Relaxed structures: Fm-3m NdS(100) on Fm-3m Al(100)

1 cell of NdS(100) on 2 of Al(100), with [01-1] along [001]; the film is strained by −1.9% and −1.9% in the plane and +0.5% along its normal. The learned potential PET-MAD placed the film on the substrate, for up to three pairs of terminations. DFT then relaxed up to 6 Å on each side of the interface, with the rest of the substrate held and the rest of the film rigid, and the same atoms of each slab alone.

The interface (12 Al, 5 Nd and 5 S atoms), relaxed in r2SCAN+rVV10:
22
Lattice="2.8127 2.8127 0 -2.8127 2.8127 0 0 0 38.4" pbc="T T F"
Al -1.409 4.216 6.51
Al 1.404 4.216 6.51
Al -0.002 2.811 8.539
Al 2.81 2.811 8.539
Al 1.406 1.406 10.553
Al 1.406 4.219 10.553
Al -0.001 0.001 12.641
Al -0.001 2.814 12.641
Al -1.408 1.409 14.636
Al 1.405 1.409 14.651
Al -0.002 0.003 16.635
Al -0.002 2.816 16.635
Nd -1.41 1.411 19.292
S 1.402 1.411 19.924
S -1.413 1.413 22.59
Nd 1.399 1.413 22.716
Nd -1.413 1.413 25.56
S 1.399 1.413 25.56
S -1.415 1.419 28.51
Nd 1.4 1.419 28.53
Nd -1.414 1.421 31.36
S 1.399 1.421 31.644

The strained slab of Fm-3m NdS(100) alone (5 Nd and 5 S atoms), relaxed in r2SCAN+rVV10:
10
Lattice="2.8127 2.8127 0 -2.8127 2.8127 0 0 0 25.6" pbc="T T F"
S 1.391 1.42 6.896
Nd 1.391 4.233 7.277
Nd 1.392 1.418 9.918
S 1.392 4.231 9.992
S 1.392 1.416 12.801
Nd 1.392 4.229 12.801
Nd 1.392 1.421 15.772
S 1.39 4.234 15.752
Nd -1.422 1.424 18.601
S 1.391 1.424 18.885
